Relaxed point defects in MgHgO2 (P63/mmc)

Each is one defect in a periodic cell, named by the atoms that it adds and removes. Nearby atoms may have rearranged, and its site needn't be the most stable one. Unless it was free, the lattice is the bulk crystal's, which may come from another functional.

One O vacancy (Hg18Mg18O35, charge +2), relaxed in r2SCAN:
71
Lattice="9.5978 0 0 4.7989 8.3119 0 0 0 12.0286" pbc="T T T"
Mg 3.205 0.001 0.018
Mg 6.398 -0.001 0.023
Mg 9.6 5.546 0.022
O 3.159 1.868 1.005
O 6.453 1.865 1.015
O 4.802 4.623 0.995
O 8.012 4.574 1.012
O 11.189 4.57 1.01
O 6.361 7.435 1.011
O 9.598 7.391 1.042
O 12.836 7.423 1.013
Hg 6.413 1.848 3.017
Hg 3.188 1.854 3.007
Hg 9.598 1.852 3.048
Hg 4.804 4.619 2.986
Hg 8.002 4.603 3.013
Hg 11.199 4.603 3.012
Hg 6.387 7.401 3.012
Hg 9.599 7.387 3.036
Hg 12.806 7.397 3.014
O 3.194 1.835 4.993
O 6.407 1.834 5.003
O 4.799 4.615 4.968
O 8.011 4.609 4.999
O 11.188 4.613 4.998
O 6.403 7.394 4.997
O 9.597 7.384 5.019
O 12.793 7.398 5
O 9.604 1.845 5.102
Mg 3.208 -0.001 6.019
Mg 1.634 2.79 6.04
Mg 4.802 2.769 5.989
Mg 7.972 2.784 6.047
Mg 3.2 5.543 5.989
Mg 6.401 5.54 5.988
Mg 9.602 5.546 6.023
Mg 4.799 8.279 6.043
Mg 11.194 8.309 6.03
O 4.799 0.934 7.043
O 3.219 3.707 6.99
O 6.389 3.706 6.994
O 4.805 6.453 6.992
O 7.992 6.469 7.042
O 11.205 6.464 7.046
O 1.609 0.928 7.06
O 8 0.92 7.07
O 9.601 3.703 7.069
Hg 4.8 0.927 9.032
Hg 3.227 3.709 8.963
Hg 6.378 3.707 8.966
Hg 4.799 6.44 8.965
Hg 7.996 6.462 9.03
Hg 11.201 6.457 9.034
Hg 1.576 0.941 9.056
Hg 8.023 0.937 9.066
Hg 9.599 3.665 9.066
O 4.802 0.923 11.032
O 3.26 3.728 10.952
O 6.341 3.726 10.956
O 4.8 6.396 10.954
O 7.989 6.457 11.03
O 11.199 6.461 11.035
O 1.541 0.957 11.076
O 8.059 0.957 11.087
O 9.598 3.621 11.087
Mg 1.759 2.861 11.875
Mg 7.844 2.86 11.88
Mg 4.8 8.134 11.875
Mg 4.8 2.784 12.015
Mg 3.212 5.536 12.016
Mg 6.388 5.534 12.011

One interstitial Mg atom (Hg18Mg19O36, charge +2), loosely relaxed in r2SCAN:
73
Lattice="9.5978 0 0 4.7989 8.3119 0 0 0 12.0286" pbc="T T T"
Mg 6.398 0.006 0.005
Mg 4.83 2.791 0.005
Mg 7.966 2.79 0
Mg 3.201 5.541 0.005
Mg 6.397 5.507 0
Mg 9.592 5.541 0
O 6.401 1.846 1.023
O 4.793 4.627 1.021
O 8.003 4.626 1.013
O 11.194 4.654 0.998
O 9.623 7.375 0.998
O 12.769 7.377 1.002
O 3.236 1.87 1.127
O 9.571 1.873 1.123
O 6.395 7.359 1.122
Mg 1.605 0.93 1.185
Hg 6.403 1.845 3.015
Hg 4.8 4.618 3.013
Hg 8.004 4.619 3.004
Hg 11.199 4.614 2.994
Hg 9.598 7.387 2.994
Hg 12.796 7.385 2.998
Hg 3.307 1.905 3.167
Hg 9.498 1.901 3.164
Hg 6.395 7.273 3.162
O 6.401 1.845 5.003
O 4.807 4.607 5.001
O 7.998 4.608 4.992
O 11.203 4.594 4.979
O 9.589 7.39 4.979
O 12.809 7.386 4.983
O 3.198 1.837 5.123
O 9.606 1.833 5.119
O 6.4 7.389 5.119
Mg 7.982 2.774 6.049
Mg 3.197 5.536 5.999
Mg 6.401 5.513 6.048
Mg 9.606 5.537 5.993
Mg 11.199 8.3 5.999
Mg 4.82 2.775 6.054
Mg 11.2 2.785 6.082
Mg 8.019 8.293 6.082
Mg 14.379 8.294 6.083
O 4.819 0.912 7.029
O 7.981 0.913 7.028
O 3.206 3.708 7.029
O 9.593 3.709 7.021
O 4.787 6.444 7.026
O 8.014 6.443 7.021
O 11.198 6.459 7.001
O 6.402 3.689 7.051
O 1.601 0.918 7.174
Hg 4.823 0.933 9.003
Hg 7.974 0.931 9.002
Hg 3.222 3.705 9.003
Hg 6.399 3.691 9.04
Hg 9.574 3.705 8.994
Hg 4.796 6.436 9
Hg 7.997 6.436 8.995
Hg 11.195 6.461 8.99
Hg 1.6 0.922 9.162
O 4.832 0.958 10.998
O 7.966 0.955 10.997
O 3.243 3.704 10.998
O 6.396 3.693 11.026
O 9.55 3.705 10.99
O 4.809 6.42 10.996
O 7.982 6.422 10.991
O 11.195 6.463 10.987
O 1.602 0.926 11.208
Mg 11.193 3.047 11.838
Mg 8.233 8.176 11.836
Mg 14.164 8.176 11.843

One interstitial Mg atom (Hg18Mg19O36, charge +1, atomic moments summing to 0.7 μB), loosely relaxed in r2SCAN:
73
Lattice="9.5978 0 0 4.7989 8.3119 0 0 0 12.0286" pbc="T T T"
Mg 6.398 0.005 0.006
Mg 4.817 2.783 0.013
Mg 7.977 2.784 0.01
Mg 3.2 5.542 0.007
Mg 6.398 5.518 0.01
Mg 9.591 5.541 0.005
O 6.398 1.842 1.023
O 4.79 4.624 1.023
O 8.002 4.624 1.019
O 11.194 4.658 0.997
O 9.625 7.373 0.995
O 12.77 7.377 0.994
O 3.233 1.868 1.065
O 9.568 1.881 1.051
O 6.403 7.346 1.06
Mg 1.597 0.924 1.243
Hg 6.403 1.843 3.017
Hg 4.801 4.616 3.017
Hg 7.995 4.612 3.013
Hg 11.198 4.608 2.994
Hg 9.591 7.39 2.993
Hg 12.813 7.395 2.993
Hg 6.398 7.318 3.15
Hg 3.262 1.881 3.162
Hg 9.542 1.879 3.153
O 6.399 1.844 5.008
O 4.806 4.605 5.009
O 7.995 4.608 5.005
O 11.202 4.6 4.983
O 9.593 7.388 4.981
O 12.81 7.385 4.983
O 9.593 1.852 5.147
O 6.406 7.366 5.139
O 3.214 1.848 5.153
Mg 4.816 2.772 6.05
Mg 7.988 2.773 6.042
Mg 3.197 5.538 5.996
Mg 6.402 5.517 6.043
Mg 9.604 5.538 5.992
Mg 11.201 8.3 5.995
Mg 11.2 2.778 6.074
Mg 4.793 8.302 6.068
Mg 8.012 8.299 6.072
O 4.825 0.906 7.033
O 7.978 0.908 7.028
O 3.204 3.714 7.036
O 9.597 3.716 7.028
O 4.783 6.446 7.027
O 8.019 6.443 7.027
O 11.199 6.46 7
O 6.401 3.688 7.056
O 1.6 0.921 7.167
Hg 4.825 0.924 9.005
Hg 7.972 0.925 9
Hg 3.215 3.711 9.008
Hg 6.397 3.691 9.047
Hg 9.58 3.714 9
Hg 4.79 6.438 9
Hg 8.007 6.439 9
Hg 11.196 6.462 8.99
Hg 1.6 0.919 9.154
O 4.832 0.95 10.997
O 7.962 0.948 10.992
O 3.233 3.711 11
O 6.395 3.693 11.033
O 9.556 3.714 10.991
O 4.8 6.423 10.993
O 7.993 6.424 10.993
O 11.195 6.464 10.986
O 1.603 0.921 11.191
Mg 11.19 3.019 11.861
Mg 8.21 8.19 11.855
Mg 14.183 8.192 11.854

One interstitial Hg atom (Hg19Mg18O36, charge +2), loosely relaxed in r2SCAN:
73
Lattice="9.5978 0 0 4.7989 8.3119 0 0 0 12.0286" pbc="T T T"
Mg 6.323 0.002 0.003
Mg 1.628 2.818 0.006
Mg 4.788 2.766 0.007
Mg 7.948 2.817 0
Mg 3.161 5.476 0.005
Mg 6.423 5.471 0.002
Mg 9.593 5.534 0.023
Mg 8.063 8.309 0.005
O 3.168 1.83 1.02
O 6.406 1.836 1.015
O 4.791 4.645 1.018
O 8 4.609 1.018
O 11.19 4.611 1.023
O 9.595 7.385 1.023
O 9.58 2.133 1.148
O 6.688 7.207 1.173
O 12.518 7.236 1.161
Hg 4.818 8.27 1.33
Hg 3.205 1.851 3.016
Hg 6.399 1.853 3.01
Hg 4.803 4.621 3.014
Hg 7.992 4.604 3.007
Hg 11.209 4.606 3.013
Hg 9.601 7.402 3.012
Hg 9.6 2.076 3.189
Hg 6.63 7.267 3.214
Hg 12.581 7.272 3.202
O 3.21 1.853 5.001
O 6.412 1.851 4.997
O 4.811 4.628 5
O 8.011 4.627 4.999
O 11.206 4.625 5.005
O 9.608 7.391 5.005
O 9.613 1.866 5.128
O 6.423 7.393 5.144
O 12.794 7.386 5.136
Mg 3.242 0.011 6.049
Mg 6.377 0.009 6.044
Mg 1.628 2.804 6.044
Mg 4.811 2.779 6.006
Mg 7.992 2.805 6.039
Mg 3.195 5.521 6.046
Mg 6.423 5.522 6.047
Mg 9.607 5.548 6.035
Mg 0.01 0.009 6.063
O 4.81 0.944 7.041
O 7.98 0.949 6.998
O 1.638 0.951 7.009
O 3.219 3.699 7.042
O 6.401 3.698 7.04
O 4.807 6.442 7.008
O 9.606 3.715 7.054
O 8.02 6.467 7.059
O 11.193 6.467 7.059
Hg 7.873 0.988 8.95
Hg 4.799 0.925 9.026
Hg 1.72 0.99 8.961
Hg 3.2 3.697 9.027
Hg 6.4 3.697 9.026
Hg 9.597 3.702 9.037
Hg 4.796 6.338 8.961
Hg 8.01 6.457 9.041
Hg 11.184 6.456 9.042
Mg 9.583 0.013 10.914
O 1.654 0.947 10.987
O 4.789 0.93 11.014
O 7.919 0.953 10.975
O 3.202 3.682 11.016
O 6.376 3.682 11.014
O 9.589 3.66 11.028
O 4.793 6.405 10.988
O 7.975 6.464 11.031
O 11.207 6.465 11.033

One interstitial Hg atom (Hg19Mg18O36, charge +1, atomic moments summing to 0.8 μB), loosely relaxed in r2SCAN:
73
Lattice="9.5978 0 0 4.7989 8.3119 0 0 0 12.0286" pbc="T T T"
Mg 4.793 2.767 0.004
Mg 11.221 2.815 0.001
Mg 6.425 5.484 0.002
Mg 9.594 5.537 0.009
Mg 12.763 5.487 0.002
Mg 8.052 8.306 0.004
Mg 11.133 8.31 0.001
O 3.184 1.839 1.012
O 6.401 1.842 1.009
O 4.795 4.626 1.011
O 8.002 4.612 1.007
O 11.194 4.612 1.005
O 9.598 7.39 1.006
O 9.587 2.184 1.093
O 6.718 7.192 1.117
O 12.487 7.211 1.109
Hg 4.807 8.284 1.678
Hg 3.194 1.844 3.007
Hg 6.407 1.847 3.004
Hg 4.803 4.628 3.006
Hg 7.988 4.607 2.996
Hg 11.217 4.607 2.994
Hg 9.603 7.411 2.995
Hg 9.603 2.176 3.165
Hg 6.721 7.214 3.193
Hg 12.466 7.204 3.192
O 3.206 1.85 4.998
O 6.411 1.851 4.995
O 4.809 4.627 4.997
O 8.006 4.625 4.995
O 11.208 4.622 4.993
O 9.606 7.396 4.995
O 9.608 1.886 5.119
O 6.439 7.378 5.138
O 12.773 7.375 5.134
Mg 0.008 0.006 6.021
Mg 3.231 0.008 6.044
Mg 6.383 0.007 6.04
Mg 1.619 2.797 6.038
Mg 4.808 2.777 6
Mg 7.997 2.797 6.035
Mg 3.196 5.527 6.042
Mg 6.419 5.528 6.043
Mg 9.606 5.547 6.017
O 1.625 0.944 7.016
O 4.808 0.94 7.035
O 7.989 0.943 7.01
O 3.215 3.698 7.034
O 6.401 3.697 7.034
O 9.607 3.722 7.039
O 4.805 6.449 7.018
O 8.027 6.461 7.046
O 11.184 6.459 7.044
Hg 4.799 0.927 9.021
Hg 1.67 0.962 8.977
Hg 7.925 0.962 8.969
Hg 3.202 3.694 9.02
Hg 6.4 3.696 9.021
Hg 9.599 3.713 9.019
Hg 4.798 6.39 8.979
Hg 8.018 6.454 9.026
Hg 11.176 6.452 9.024
O 1.648 0.944 10.991
O 4.791 0.931 11.008
O 7.931 0.949 10.983
O 3.204 3.683 11.007
O 6.382 3.685 11.007
O 9.592 3.678 11.001
O 4.794 6.409 10.994
O 7.987 6.462 11.008
O 11.198 6.463 11.007
Mg 9.586 0.008 11.229
Mg 7.961 2.816 12.027

O in place of one Mg atom (Hg18Mg17O37, charge +1, atomic moments summing to 0.9 μB), loosely relaxed in r2SCAN:
72
Lattice="9.5978 0 0 4.7989 8.3119 0 0 0 12.0286" pbc="T T T"
Mg 3.178 0.006 -0.001
Mg 6.389 0.003 0.003
Mg 4.797 2.748 0.001
Mg 8.011 2.825 0.063
Mg 11.181 2.815 0.052
O 6.28 7.416 0.924
O 12.914 7.421 0.91
O 3.181 1.84 1.021
O 6.417 1.835 1.026
O 4.793 4.605 0.978
O 7.966 4.708 1.021
O 11.225 4.714 1.019
O 9.592 7.414 1.02
O 9.596 2.168 1.173
Hg 6.339 7.436 2.935
Hg 12.881 7.45 2.933
Hg 3.192 1.842 3.02
Hg 6.413 1.841 3.027
Hg 4.801 4.603 2.97
Hg 7.984 4.662 3.013
Hg 11.221 4.668 3.012
Hg 9.601 7.399 3.016
Hg 9.606 1.931 3.136
O 6.416 7.403 4.93
O 12.794 7.408 4.926
O 3.194 1.841 5.011
O 6.419 1.841 5.018
O 4.807 4.601 4.959
O 8.015 4.6 5
O 11.195 4.603 4.999
O 9.606 7.382 5.001
O 9.604 1.832 5.103
Mg 4.804 2.768 6.009
Mg 3.199 5.53 5.966
Mg 6.412 5.531 5.968
Mg 9.604 5.536 6.016
Mg 4.809 8.307 6.011
Mg 8.01 8.307 6.01
Mg 11.195 8.308 6.014
Mg 1.613 2.772 6.055
Mg 7.997 2.775 6.058
O 4.802 6.471 6.921
O 4.803 0.921 7.025
O 3.213 3.701 7.023
O 6.393 3.703 7.028
O 7.991 6.462 7.009
O 11.217 6.463 7.01
O 1.617 0.898 7.093
O 7.995 0.899 7.102
O 9.604 3.701 7.066
Hg 4.798 6.378 8.888
Hg 4.8 0.914 9.01
Hg 3.181 3.648 9.01
Hg 6.42 3.65 9.016
Hg 7.988 6.471 8.999
Hg 11.208 6.472 9.001
Hg 1.532 0.872 9.086
Hg 8.083 0.864 9.093
Hg 9.599 3.711 9.055
O 4.794 6.156 10.852
O 4.796 0.91 11.007
O 3.167 3.612 11.002
O 6.429 3.614 11.009
O 9.596 3.72 11.047
O 7.977 6.488 10.998
O 11.212 6.488 11
O 1.467 0.912 11.101
O 8.128 0.898 11.12
O 9.546 0.016 12.012
Mg 3.21 5.504 11.966
Mg 6.381 5.517 11.977
Mg 9.593 5.578 12.024

O in place of one Mg atom (Hg18Mg17O37, charge -1, atomic moments summing to 0.9 μB), loosely relaxed in r2SCAN:
72
Lattice="9.5978 0 0 4.7989 8.3119 0 0 0 12.0286" pbc="T T T"
Mg 3.112 0.325 0.027
Mg 6.347 0.33 0.019
Mg 4.729 3.093 0.009
Mg 7.946 3.071 0.016
Mg 11.106 3.068 0.021
Mg 9.531 5.857 0.007
Mg 6.404 5.856 0.116
Mg 12.657 5.855 0.116
O 7.955 4.922 1.028
O 11.11 4.918 1.033
O 4.733 4.961 1.038
O 9.532 7.707 1.018
O 3.145 2.194 1.062
O 6.319 2.194 1.059
O 9.522 2.452 1.132
O 6.517 7.61 1.104
O 12.529 7.608 1.103
Hg 9.603 1.809 2.984
Hg 3.207 1.854 3.027
Hg 6.404 1.855 3.024
Hg 4.804 4.631 3.011
Hg 8.029 4.591 2.994
Hg 11.18 4.592 3
Hg 9.608 7.391 2.991
Hg 12.762 7.37 3.038
Hg 6.455 7.364 3.05
O 3.274 1.529 5.005
O 6.467 1.53 5.003
O 9.672 1.491 4.974
O 4.87 4.284 4.983
O 8.075 4.287 4.98
O 11.262 4.287 4.982
O 6.473 7.056 5.027
O 9.671 7.075 4.98
O 12.873 7.056 5.014
Mg 1.656 2.43 6.008
Mg 4.868 2.443 6.04
Mg 8.079 2.429 6.007
Mg 3.25 5.203 5.994
Mg 6.488 5.202 5.999
Mg 9.666 5.217 6.009
Mg 4.87 7.989 5.99
Mg 8.067 7.986 6.024
Mg 11.272 7.987 6.02
O 1.65 0.575 7.03
O 8.09 0.57 7.029
O 9.663 3.363 7.033
O 4.866 6.111 6.978
O 11.26 6.136 7.046
O 4.868 0.596 7.075
O 3.253 3.367 7.066
O 6.473 3.367 7.07
O 8.075 6.133 7.051
Hg 4.801 6.355 8.93
Hg 1.649 0.948 8.993
Hg 7.954 0.949 8.988
Hg 9.594 3.673 9.012
Hg 7.997 6.45 9.027
Hg 11.197 6.451 9.022
Hg 4.798 0.914 9.063
Hg 3.186 3.684 9.053
Hg 6.401 3.682 9.06
O 1.807 1.406 10.905
O 7.604 1.44 10.868
O 4.721 1.236 11.031
O 9.528 4.016 10.976
O 3.163 4.079 11.018
O 6.287 4.087 11.019
O 4.725 6.73 10.953
O 7.915 6.77 10.995
O 11.144 6.768 10.992
O 4.72 8.15 10.999

O in place of one Hg atom (Hg17Mg18O37, charge +2), loosely relaxed in r2SCAN:
72
Lattice="9.5978 0 0 4.7989 8.3119 0 0 0 12.0286" pbc="T T T"
Mg 3.205 0.007 0.018
Mg 6.398 0.006 0.016
Mg 4.792 2.772 0.029
Mg 3.201 5.542 0.029
Mg 6.396 5.548 0.031
Mg 9.602 5.542 0.025
O 3.176 1.856 1.017
O 6.403 1.853 1.018
O 4.796 4.625 1.032
O 8 4.608 1.022
O 11.187 4.589 1.025
O 6.383 7.409 1.021
O 9.599 7.389 1.025
O 12.814 7.42 1.026
O 9.411 1.924 1.622
O 9.981 1.64 2.78
Hg 3.212 1.859 3.013
Hg 6.454 1.854 3.018
Hg 4.799 4.616 3.019
Hg 8.026 4.56 3.019
Hg 11.192 4.586 3.021
Hg 6.39 7.38 3.016
Hg 9.601 7.387 3.015
Hg 12.818 7.423 3.022
O 9.311 1.999 3.854
O 3.17 1.854 5.009
O 6.418 1.854 5.019
O 4.799 4.618 5.007
O 8.005 4.59 5.018
O 11.192 4.587 5.017
O 6.375 7.409 5.011
O 9.594 7.383 5.005
O 12.818 7.413 5.017
Mg 3.199 0.005 6.006
Mg 6.398 0.002 6.016
Mg 4.8 2.769 6.003
Mg 3.2 5.542 6.007
Mg 6.399 5.539 6.006
Mg 9.604 5.539 6.014
Mg 1.738 2.849 6.116
Mg 7.863 2.845 6.118
Mg 4.798 8.156 6.117
O 4.801 0.928 7.036
O 1.548 0.955 6.998
O 8.052 0.952 7.007
O 9.601 3.63 7.008
O 8.003 6.463 7.04
O 11.206 6.464 7.042
O 3.249 3.723 7.056
O 6.353 3.725 7.06
O 4.805 6.41 7.057
Hg 1.572 0.938 9.019
Hg 4.804 0.924 9.027
Hg 8.037 0.944 9.029
Hg 9.6 3.648 9.03
Hg 3.232 3.711 9.036
Hg 6.371 3.713 9.039
Hg 4.803 6.433 9.037
Hg 8.003 6.464 9.029
Hg 11.203 6.464 9.034
O 1.561 0.946 11.038
O 4.805 0.925 11.018
O 3.239 3.72 11.015
O 6.357 3.725 11.017
O 4.802 6.424 11.016
O 8.002 6.463 11.02
O 11.209 6.463 11.027
O 8.049 0.956 11.05
O 9.598 3.633 11.052
Mg 1.712 2.832 11.96
Mg 7.871 2.843 11.974
Mg 4.805 8.189 11.953

O in place of one Hg atom (Hg17Mg18O37, charge +1, atomic moments summing to 0.9 μB), loosely relaxed in r2SCAN:
72
Lattice="9.5978 0 0 4.7989 8.3119 0 0 0 12.0286" pbc="T T T"
Mg 3.208 0.001 0.025
Mg 6.399 0.003 0.032
Mg 7.915 2.818 0.008
Mg 9.602 5.542 0.032
Mg 4.796 2.767 0.058
Mg 12.798 5.546 0.064
Mg 6.405 5.551 0.061
O 3.181 1.846 1.035
O 6.402 1.847 1.039
O 8.011 4.612 1.046
O 11.188 4.6 1.046
O 6.395 7.42 1.041
O 9.604 7.388 1.031
O 12.815 7.424 1.045
O 9.606 1.857 1.11
O 4.802 4.628 1.066
O 10.028 1.704 2.426
Hg 3.199 1.855 3.033
Hg 6.405 1.85 3.036
Hg 8.018 4.579 3.041
Hg 11.188 4.574 3.04
Hg 6.387 7.402 3.037
Hg 9.606 7.384 3.021
Hg 12.832 7.441 3.039
Hg 4.8 4.622 3.056
O 9.13 2.005 3.337
O 3.168 1.86 5.031
O 6.421 1.856 5.037
O 4.801 4.619 5.046
O 8.003 4.581 5.039
O 11.195 4.576 5.036
O 6.372 7.408 5.033
O 9.595 7.38 5.014
O 12.823 7.412 5.036
Mg 3.2 0 6.015
Mg 4.801 2.771 6.038
Mg 3.202 5.54 6.037
Mg 6.399 5.539 6.039
Mg 9.597 5.538 6.019
Mg 11.19 8.311 6.016
Mg 1.752 2.857 6.149
Mg 7.845 2.852 6.146
Mg 4.794 8.142 6.148
O 4.793 0.925 7.049
O 1.534 0.962 6.981
O 8.045 0.954 7.006
O 9.598 3.618 7.001
O 3.246 3.72 7.098
O 6.355 3.724 7.101
O 4.802 6.415 7.098
O 7.997 6.465 7.055
O 11.197 6.46 7.052
Hg 1.573 0.94 8.998
Hg 4.801 0.915 9.041
Hg 8.033 0.944 9.025
Hg 9.601 3.646 9.02
Hg 8.006 6.463 9.047
Hg 11.2 6.46 9.046
Hg 3.222 3.704 9.082
Hg 6.385 3.707 9.086
Hg 4.805 6.449 9.082
O 1.587 0.929 11.003
O 4.804 0.924 11.033
O 8.025 0.944 11.035
O 9.594 3.661 11.03
O 7.999 6.458 11.04
O 11.21 6.457 11.042
O 3.221 3.708 11.064
O 6.375 3.713 11.069
O 4.803 6.444 11.064
Mg 1.671 2.806 11.999
Mg 4.807 8.241 12.001

Mg in place of one O atom (Hg18Mg19O35, charge +2), loosely relaxed in r2SCAN:
72
Lattice="9.5978 0 0 4.7989 8.3119 0 0 0 12.0286" pbc="T T T"
Mg 3.206 0.003 0.021
Mg 6.394 0.004 0.027
O 3.216 1.868 0.975
O 6.377 1.868 0.981
O 4.803 4.632 0.987
O 6.393 7.403 1.009
O 9.597 7.433 1.036
O 12.806 7.402 1.016
O 8.02 4.575 1.073
O 11.185 4.583 1.072
Mg 9.606 3.495 1.212
Hg 3.181 1.857 2.98
Hg 6.412 1.859 2.987
Hg 4.801 4.628 2.981
Hg 6.387 7.419 3.01
Hg 9.6 7.4 3.036
Hg 12.82 7.421 3.017
Hg 9.595 1.835 3.098
Hg 7.914 4.673 3.128
Hg 11.286 4.683 3.128
O 3.187 1.83 4.965
O 6.411 1.829 4.972
O 4.799 4.616 4.964
O 6.405 7.384 4.996
O 9.601 7.368 5.014
O 12.794 7.385 5.003
O 8.014 4.615 5.09
O 11.182 4.619 5.089
O 9.597 1.829 5.179
Mg 9.598 0.003 6.038
Mg 4.798 2.749 5.955
Mg 3.208 5.546 6.012
Mg 6.39 5.545 6.01
Mg 8.003 8.305 6.009
Mg 11.192 8.305 6.015
Mg 1.587 2.729 6.052
Mg 8.01 2.728 6.056
Mg 9.597 5.555 6.084
O 4.795 0.925 7.005
O 3.207 3.675 6.96
O 6.387 3.675 6.963
O 4.799 6.454 7.004
O 7.987 6.47 7.037
O 11.206 6.467 7.044
O 1.638 0.884 7.076
O 7.958 0.886 7.083
O 9.596 3.715 7.212
Hg 3.237 3.719 8.92
Hg 6.363 3.714 8.924
Hg 1.602 0.89 9.047
Hg 4.797 0.923 8.989
Hg 4.8 6.46 8.98
Hg 7.998 6.462 9.011
Hg 11.199 6.463 9.019
Hg 7.991 0.89 9.055
Hg 9.597 3.633 9.194
O 3.298 3.789 10.917
O 6.305 3.786 10.92
O 4.801 0.938 10.99
O 4.801 6.448 10.97
O 7.99 6.458 11.013
O 11.213 6.461 11.021
O 1.554 0.915 11.065
O 8.042 0.915 11.073
O 9.602 3.509 11.266
Mg 1.951 2.728 11.74
Mg 7.651 2.73 11.755
Mg 4.8 2.798 12.016
Mg 3.231 5.572 12.008
Mg 6.372 5.572 12.005
Mg 9.601 5.755 11.956
Mg 4.8 8.165 11.957

Mg in place of one O atom (Hg18Mg19O35, charge +1, atomic moments summing to 0.8 μB), loosely relaxed in r2SCAN:
72
Lattice="9.5978 0 0 4.7989 8.3119 0 0 0 12.0286" pbc="T T T"
Mg 8 8.306 0.009
Mg 11.194 8.308 0.013
O 3.198 1.864 0.967
O 6.394 1.866 0.971
O 4.798 4.62 1.002
O 6.382 7.405 1.014
O 9.595 7.438 1.023
O 12.813 7.404 1.017
O 8.009 4.645 1.106
O 11.191 4.656 1.107
Mg 9.604 3.561 1.306
Hg 3.171 1.863 2.971
Hg 6.423 1.867 2.976
Hg 4.799 4.621 2.996
Hg 6.379 7.427 3.013
Hg 9.6 7.415 3.022
Hg 12.826 7.43 3.016
Hg 9.593 1.819 3.066
Hg 7.881 4.724 3.138
Hg 11.316 4.734 3.138
O 3.191 1.837 4.958
O 6.41 1.838 4.963
O 4.801 4.621 4.981
O 6.405 7.379 4.999
O 9.603 7.374 5.004
O 12.796 7.382 5.002
O 9.601 1.796 5.142
O 7.989 4.633 5.087
O 11.212 4.636 5.087
Mg 0.002 0.004 6.037
Mg 8.031 2.737 6.042
Mg 11.167 2.739 6.039
Mg 4.8 2.756 5.967
Mg 3.211 5.547 6.03
Mg 6.39 5.547 6.028
Mg 8.002 8.309 6.009
Mg 11.197 8.309 6.013
Mg 9.599 5.545 6.077
O 4.798 0.927 6.998
O 3.212 3.672 6.972
O 6.386 3.676 6.974
O 9.599 3.709 7.009
O 4.8 6.459 7.016
O 7.989 6.482 7.037
O 11.207 6.481 7.042
O 1.64 0.888 7.058
O 7.962 0.89 7.062
Hg 3.211 3.708 8.942
Hg 6.387 3.711 8.944
Hg 1.59 0.9 9.031
Hg 4.8 0.927 8.985
Hg 8.006 0.903 9.036
Hg 4.796 6.444 8.996
Hg 8.004 6.452 9.017
Hg 11.19 6.454 9.023
Hg 9.598 3.704 9.13
O 3.278 3.761 10.944
O 6.32 3.763 10.947
O 1.565 0.864 11.047
O 4.799 0.933 10.986
O 4.799 6.417 10.986
O 7.988 6.454 11.023
O 11.212 6.458 11.028
O 8.029 0.866 11.052
O 9.601 3.403 11.445
Mg 1.884 2.696 11.728
Mg 7.716 2.701 11.736
Mg 9.599 5.727 11.944
Mg 4.798 8.156 11.943
Mg 4.799 2.791 12.012
Mg 3.218 5.555 12.021
Mg 6.382 5.554 12.021

Hg in place of one O atom (Hg19Mg18O35, charge +2), loosely relaxed in r2SCAN:
72
Lattice="9.5978 0 0 4.7989 8.3119 0 0 0 12.0286" pbc="T T T"
Mg 3.22 0.106 0.019
Mg 6.382 0.108 0.029
O 3.218 1.999 0.967
O 6.373 1.996 0.981
O 8.014 4.675 1
O 11.192 4.687 1.005
O 4.806 4.751 0.969
O 6.398 7.513 1.017
O 9.597 7.51 1.038
O 12.803 7.509 1.033
Hg 9.625 2.806 1.276
Hg 3.195 1.88 2.97
Hg 6.4 1.879 2.983
Hg 4.803 4.641 2.959
Hg 7.951 4.667 3.037
Hg 11.247 4.675 3.044
Hg 6.417 7.38 3.013
Hg 9.599 7.414 3.034
Hg 12.783 7.374 3.029
Hg 9.582 1.577 3.449
O 4.798 4.532 4.94
O 3.168 1.742 4.956
O 6.428 1.738 4.968
O 8.017 4.517 5.011
O 11.178 4.521 5.017
O 6.394 7.311 5.003
O 9.599 7.296 5.013
O 12.797 7.308 5.019
O 9.592 1.703 5.397
Mg 4.797 2.666 5.94
Mg 3.197 5.452 5.987
Mg 6.398 5.453 5.98
Mg 9.596 5.468 6.038
Mg 8.005 8.215 6.022
Mg 11.185 8.213 6.034
Mg 1.624 2.673 6.086
Mg 7.968 2.672 6.094
Mg 4.796 8.168 6.153
O 3.217 3.597 6.939
O 6.375 3.602 6.943
O 4.792 0.852 7.005
O 4.8 6.322 7.019
O 7.987 6.368 7.027
O 11.202 6.363 7.04
O 1.661 0.783 7.127
O 7.931 0.783 7.141
O 9.592 3.654 7.119
Hg 3.252 3.749 8.893
Hg 6.351 3.744 8.899
Hg 4.796 0.94 8.991
Hg 4.8 6.474 8.991
Hg 8.007 6.469 9.008
Hg 11.189 6.469 9.022
Hg 1.612 0.912 9.094
Hg 7.98 0.913 9.11
Hg 9.598 3.663 9.092
O 3.347 3.931 10.877
O 6.266 3.925 10.883
O 4.802 1.054 10.99
O 4.8 6.593 10.973
O 8.006 6.568 11.009
O 11.202 6.572 11.021
O 1.559 1.066 11.101
O 8.039 1.071 11.116
O 9.611 3.703 11.13
Mg 1.967 2.936 11.7
Mg 7.643 2.943 11.736
Mg 4.802 2.915 12.002
Mg 6.375 5.701 11.987
Mg 9.602 5.721 12.025
Mg 12.83 5.699 11.994
Mg 4.799 8.287 11.968
